Relaxed structures: I4/mmm Ca4As2O(101) on P-421m BaTe3(100)

2 cells of Ca4As2O(101) on 2 of BaTe3(100), with [010] along [001]; the film is strained by −0.4% and −2.3% in the plane and +0.6% along its normal. The learned potential PET-MAD placed the film on the substrate, for up to three pairs of terminations. DFT then relaxed up to 6 Å on each side of the interface, with the rest of the substrate held and the rest of the film rigid, and the same atoms of each slab alone.

The interface (24 As, 12 Ba, 48 Ca, 12 O and 36 Te atoms), relaxed in r2SCAN+rVV10:
132
Lattice="4.4264 0 0 0 15.9417 0 0 0 64" pbc="T T F"
Te 2.178 1.982 6.967
Te 2.178 9.953 6.967
Te 3.931 0.34 8.405
Te 3.931 8.311 8.405
Ba 0.004 3.974 8.967
Ba 0.004 11.945 8.967
Te 2.253 6.573 10.028
Te 2.253 14.544 10.028
Te 2.222 2.357 11.093
Te 2.222 10.328 11.093
Ba 0 0 12.643
Te 0.537 3.985 12.643
Ba 0 7.971 12.643
Te 0.537 11.956 12.643
Te 2.197 5.586 14.243
Te 2.197 13.557 14.243
Te 2.229 1.601 15.027
Te 2.229 9.572 15.027
Te 3.889 0 16.628
Ba 0 3.985 16.628
Te 3.889 7.971 16.628
Ba 0 11.956 16.628
Te 2.229 6.37 18.229
Te 2.229 14.341 18.229
Te 2.197 2.385 19.013
Te 2.197 10.356 19.013
Ba 0 0 20.613
Te 0.537 3.985 20.613
Ba 0 7.971 20.613
Te 0.537 11.956 20.613
Te 2.197 5.586 22.214
Te 2.197 13.557 22.214
Te 2.229 1.601 22.998
Te 2.229 9.572 22.998
Te 3.889 0 24.599
Ba 0 3.985 24.599
Te 3.889 7.971 24.599
Ba 0 11.956 24.599
Te 2.269 6.294 26.215
Te 2.257 14.365 26.221
Te 2.083 10.559 26.892
Te 2.332 2.46 27.171
Ba 4.35 8.357 28.051
Ba 0.18 0.077 28.447
Te 0.556 12.268 28.623
Te 1.896 3.019 29.886
Te 2.709 14.027 30.518
Te 2.13 8.066 30.615
Ca 4.139 4.743 31.386
Ca 0.334 12.19 31.81
As 4.232 15.013 32.566
Ca 2.077 1.21 32.706
As 2.02 6.429 32.683
Ca 4.31 8.786 32.808
As 2.238 10.953 33.628
As 4.292 3.076 33.716
Ca 2.126 13.917 34.481
Ca 4.276 5.801 34.74
O 2.043 0.429 35.086
Ca 4.263 0.504 35.114
O 4.306 8.252 35.067
Ca 2.092 8.427 35.172
Ca 2.059 2.904 35.866
Ca 4.338 10.964 35.858
As 2.073 5.753 36.812
As 4.293 13.743 36.767
Ca 4.287 7.797 37.331
Ca 2.074 15.768 37.331
As 4.286 1.848 37.927
As 2.073 9.818 37.927
Ca 4.29 4.662 38.768
Ca 2.077 12.632 38.768
Ca 2.074 7.159 39.516
O 4.287 7.16 39.517
O 2.074 15.131 39.517
Ca 4.287 15.13 39.516
Ca 2.072 1.686 40.267
Ca 4.286 9.657 40.267
As 2.075 4.498 41.107
As 4.289 12.469 41.107
Ca 4.287 6.521 41.701
Ca 2.074 14.492 41.701
As 4.286 0.571 42.297
As 2.073 8.542 42.297
Ca 4.29 3.385 43.139
Ca 2.077 11.356 43.139
Ca 2.074 5.883 43.887
O 4.287 5.884 43.887
O 2.074 13.855 43.887
Ca 4.287 13.854 43.887
Ca 2.072 0.41 44.638
Ca 4.286 8.381 44.638
As 2.075 3.222 45.478
As 4.289 11.193 45.478
Ca 4.287 5.245 46.072
Ca 2.074 13.216 46.072
As 2.073 7.266 46.668
As 4.286 15.237 46.668
Ca 4.29 2.109 47.509
Ca 2.077 10.08 47.509
Ca 2.074 4.607 48.257
O 4.287 4.608 48.258
O 2.074 12.579 48.258
Ca 4.287 12.578 48.257
Ca 4.286 7.105 49.008
Ca 2.072 15.076 49.008
As 2.075 1.946 49.848
As 4.289 9.917 49.848
Ca 4.287 3.969 50.442
Ca 2.074 11.939 50.442
As 2.073 5.99 51.038
As 4.286 13.961 51.038
Ca 4.29 0.833 51.88
Ca 2.077 8.804 51.88
Ca 2.074 3.318 52.613
O 4.287 3.278 52.61
O 2.074 11.248 52.61
Ca 4.287 11.289 52.613
Ca 4.288 5.813 53.322
Ca 2.075 13.784 53.322
As 2.074 0.695 54.178
As 4.287 8.666 54.178
Ca 4.285 2.816 54.871
Ca 2.072 10.787 54.871
As 2.071 4.721 55.3
As 4.284 12.692 55.3
Ca 2.075 7.606 55.831
Ca 4.288 15.577 55.831
O 4.283 1.621 56.903
O 2.07 9.591 56.903
Ca 2.072 2.243 57.038
Ca 4.285 10.213 57.038

The strained slab of I4/mmm Ca4As2O(101) alone (24 As, 48 Ca and 12 O atoms), relaxed in r2SCAN+rVV10:
84
Lattice="4.4264 0 0 0 15.9417 0 0 0 38.4" pbc="T T F"
Ca 2.051 4.28 6.726
Ca 4.265 12.251 6.726
As 2.063 6.902 7.321
As 4.276 14.873 7.321
Ca 2.061 0.788 7.437
Ca 4.274 8.759 7.437
As 4.268 3.003 8.111
As 2.055 10.973 8.111
Ca 4.276 5.859 9.199
Ca 2.063 13.829 9.199
Ca 4.275 0.427 9.792
O 2.062 0.499 9.769
Ca 2.062 8.398 9.792
O 4.275 8.47 9.769
Ca 2.063 2.878 10.514
Ca 4.276 10.848 10.514
As 2.063 5.729 11.438
As 4.276 13.7 11.438
Ca 4.275 7.791 11.967
Ca 2.062 15.762 11.967
As 4.274 1.842 12.563
As 2.061 9.812 12.563
Ca 4.278 4.655 13.405
Ca 2.065 12.626 13.405
Ca 2.062 7.154 14.153
O 4.276 7.154 14.153
O 2.062 15.125 14.153
Ca 4.275 15.124 14.153
Ca 2.061 1.68 14.904
Ca 4.274 9.651 14.904
As 2.064 4.492 15.744
As 4.277 12.463 15.744
Ca 4.275 6.515 16.338
Ca 2.062 14.486 16.338
As 4.274 0.565 16.934
As 2.061 8.536 16.934
Ca 4.278 3.379 17.776
Ca 2.065 11.35 17.776
Ca 2.062 5.877 18.523
O 4.276 5.878 18.524
O 2.062 13.849 18.524
Ca 4.275 13.848 18.523
Ca 2.061 0.404 19.274
Ca 4.274 8.375 19.274
As 2.064 3.216 20.114
As 4.277 11.187 20.114
Ca 4.275 5.239 20.708
Ca 2.062 13.21 20.708
As 2.061 7.26 21.305
As 4.274 15.231 21.305
Ca 4.278 2.103 22.146
Ca 2.065 10.074 22.146
Ca 2.062 4.601 22.894
O 4.276 4.602 22.895
O 2.062 12.573 22.895
Ca 4.275 12.572 22.894
Ca 4.274 7.099 23.645
Ca 2.061 15.07 23.645
As 2.064 1.94 24.485
As 4.277 9.911 24.485
Ca 4.275 3.962 25.079
Ca 2.062 11.933 25.079
As 2.061 5.984 25.675
As 4.274 13.955 25.675
Ca 4.278 0.827 26.517
Ca 2.065 8.798 26.517
Ca 2.063 3.312 27.25
O 4.276 3.272 27.246
O 2.063 11.242 27.246
Ca 4.276 11.283 27.25
Ca 4.277 5.807 27.959
Ca 2.063 13.778 27.959
As 2.062 0.689 28.815
As 4.275 8.66 28.815
Ca 4.274 2.81 29.507
Ca 2.06 10.781 29.507
As 2.059 4.715 29.936
As 4.272 12.686 29.936
Ca 2.063 7.6 30.468
Ca 4.276 15.571 30.468
O 4.271 1.615 31.54
O 2.058 9.585 31.54
Ca 2.06 2.236 31.674
Ca 4.273 10.207 31.674

The interface (24 As, 12 Ba, 48 Ca, 12 O and 36 Te atoms), relaxed in r2SCAN+rVV10:
132
Lattice="4.4264 0 0 0 15.9417 0 0 0 64" pbc="T T F"
Te 2.178 1.982 7.192
Te 2.178 9.953 7.192
Te 3.931 0.34 8.63
Te 3.931 8.311 8.63
Ba 0.004 3.974 9.192
Ba 0.004 11.945 9.192
Te 2.253 6.573 10.253
Te 2.253 14.544 10.253
Te 2.222 2.357 11.318
Te 2.222 10.328 11.318
Ba 0 0 12.868
Te 0.537 3.985 12.868
Ba 0 7.971 12.868
Te 0.537 11.956 12.868
Te 2.197 5.586 14.469
Te 2.197 13.557 14.469
Te 2.229 1.601 15.253
Te 2.229 9.572 15.253
Te 3.889 0 16.853
Ba 0 3.985 16.853
Te 3.889 7.971 16.853
Ba 0 11.956 16.853
Te 2.229 6.37 18.454
Te 2.229 14.341 18.454
Te 2.197 2.385 19.238
Te 2.197 10.356 19.238
Ba 0 0 20.839
Te 0.537 3.985 20.839
Ba 0 7.971 20.839
Te 0.537 11.956 20.839
Te 2.197 5.586 22.439
Te 2.197 13.557 22.439
Te 2.229 1.601 23.223
Te 2.229 9.572 23.223
Te 3.889 0 24.824
Ba 0 3.985 24.824
Te 3.889 7.971 24.824
Ba 0 11.956 24.824
Te 2.213 6.342 26.403
Te 2.251 14.324 26.473
Te 2.083 10.412 27.184
Te 2.253 2.521 27.34
Ba 4.384 8.056 28.423
Ba 0.073 15.94 28.578
Te 0.765 12.228 28.8
Te 0.812 4.368 28.914
Te 2.177 6.332 30.639
Te 2.276 15.902 31.233
Ca 2.43 3.163 31.512
Ca 0.37 10.884 31.684
O 0.205 3.394 32.09
O 2.591 11.319 32.072
Ca 0.191 5.427 33
Ca 2.557 13.289 33.024
As 0.326 8.289 33.556
As 2.489 0.188 33.841
Ca 0.259 2.252 33.956
Ca 2.545 10.175 33.979
As 2.449 4.342 34.792
As 0.331 12.32 34.764
Ca 2.492 7.175 35.589
Ca 0.29 15.113 35.694
O 0.268 1.677 36.276
Ca 2.483 1.824 36.305
Ca 0.3 9.707 36.263
O 2.514 9.686 36.281
Ca 0.283 4.224 37.028
Ca 2.496 12.195 37.028
As 0.286 7.036 37.867
As 2.499 15.007 37.867
Ca 0.284 1.088 38.462
Ca 2.497 9.059 38.462
As 2.496 3.109 39.058
As 0.283 11.08 39.058
Ca 2.5 5.923 39.899
Ca 0.287 13.894 39.899
O 0.284 0.451 40.648
Ca 2.497 0.45 40.647
Ca 0.284 8.421 40.647
O 2.497 8.422 40.648
Ca 0.283 2.948 41.398
Ca 2.496 10.919 41.398
As 0.286 5.76 42.238
As 2.499 13.731 42.238
Ca 2.497 7.783 42.832
Ca 0.284 15.753 42.832
As 2.496 1.833 43.428
As 0.283 9.804 43.428
Ca 2.5 4.647 44.27
Ca 0.287 12.618 44.27
Ca 0.284 7.145 45.017
O 2.497 7.146 45.018
O 0.284 15.117 45.018
Ca 2.497 15.116 45.017
Ca 0.283 1.672 45.769
Ca 2.496 9.643 45.769
As 0.286 4.484 46.609
As 2.499 12.455 46.609
Ca 2.497 6.506 47.203
Ca 0.284 14.477 47.203
As 2.496 0.557 47.799
As 0.283 8.528 47.799
Ca 2.5 3.371 48.64
Ca 0.287 11.342 48.64
Ca 0.284 5.869 49.388
O 2.497 5.87 49.389
O 0.284 13.841 49.389
Ca 2.497 13.84 49.388
Ca 0.283 0.396 50.139
Ca 2.496 8.367 50.139
As 0.286 3.208 50.979
As 2.499 11.179 50.979
Ca 2.497 5.23 51.573
Ca 0.284 13.201 51.573
As 0.283 7.294 52.105
As 2.496 15.265 52.105
Ca 2.502 2.174 53.028
Ca 0.289 10.145 53.028
Ca 0.285 4.622 53.749
Ca 2.499 12.593 53.749
O 2.498 4.552 53.772
O 0.285 12.523 53.772
Ca 2.497 7.163 54.34
Ca 0.284 15.134 54.34
As 0.281 2.05 55.429
As 2.494 10.02 55.429
Ca 2.499 4.27 56.105
Ca 0.285 12.241 56.105
As 0.284 6.123 56.217
As 2.497 14.094 56.217
Ca 2.493 0.777 56.818
Ca 0.28 8.748 56.818

The strained slab of I4/mmm Ca4As2O(101) alone (24 As, 48 Ca and 12 O atoms), relaxed in r2SCAN+rVV10:
84
Lattice="4.4264 0 0 0 15.9417 0 0 0 38.4" pbc="T T F"
Ca 2.5 2.857 6.731
Ca 0.288 10.828 6.731
O 0.287 3.456 6.851
O 2.501 11.426 6.851
Ca 0.287 5.432 7.952
Ca 2.501 13.403 7.952
As 2.501 0.335 8.441
As 0.289 8.306 8.441
Ca 0.287 2.237 8.869
Ca 2.502 10.207 8.869
As 2.501 4.368 9.586
As 0.288 12.339 9.586
Ca 2.502 7.224 10.442
Ca 0.289 15.195 10.441
Ca 2.502 1.742 11.132
O 0.289 1.762 11.138
Ca 0.289 9.713 11.131
O 2.502 9.733 11.138
Ca 0.288 4.234 11.887
Ca 2.502 12.205 11.887
As 0.291 7.046 12.727
As 2.505 15.017 12.727
Ca 0.29 1.097 13.321
Ca 2.503 9.068 13.321
As 2.502 3.119 13.917
As 0.289 11.09 13.917
Ca 2.506 5.933 14.759
Ca 0.293 13.904 14.759
O 0.29 0.461 15.507
Ca 2.503 0.46 15.507
Ca 0.29 8.431 15.507
O 2.503 8.431 15.507
Ca 0.288 2.958 16.258
Ca 2.502 10.929 16.258
As 0.291 5.77 17.098
As 2.505 13.741 17.098
Ca 2.503 7.792 17.692
Ca 0.29 15.763 17.692
As 2.502 1.843 18.288
As 0.289 9.814 18.288
Ca 2.506 4.657 19.129
Ca 0.293 12.628 19.129
Ca 0.29 7.155 19.877
O 2.503 7.155 19.878
O 0.29 15.126 19.878
Ca 2.503 15.126 19.877
Ca 0.288 1.682 20.628
Ca 2.502 9.652 20.628
As 0.291 4.494 21.468
As 2.505 12.464 21.468
Ca 2.503 6.516 22.062
Ca 0.29 14.487 22.062
As 2.502 0.567 22.658
As 0.289 8.537 22.658
Ca 2.506 3.381 23.5
Ca 0.293 11.351 23.5
Ca 0.29 5.879 24.247
O 2.503 5.879 24.248
Ca 2.503 13.849 24.247
O 0.29 13.85 24.248
Ca 0.288 0.406 24.999
Ca 2.502 8.376 24.999
As 0.291 3.217 25.839
As 2.505 11.188 25.839
Ca 2.503 5.24 26.433
Ca 0.29 13.211 26.433
As 0.289 7.303 26.964
As 2.502 15.274 26.964
Ca 2.508 2.184 27.887
Ca 0.294 10.155 27.887
Ca 0.291 4.631 28.609
O 2.504 4.561 28.631
O 0.291 12.532 28.631
Ca 2.504 12.602 28.609
Ca 2.503 7.173 29.199
Ca 0.29 15.143 29.199
As 0.287 2.059 30.289
As 2.5 10.03 30.289
Ca 2.504 4.28 30.965
Ca 0.291 12.251 30.965
As 0.289 6.132 31.076
As 2.502 14.103 31.076
Ca 2.499 0.786 31.677
Ca 0.286 8.757 31.677
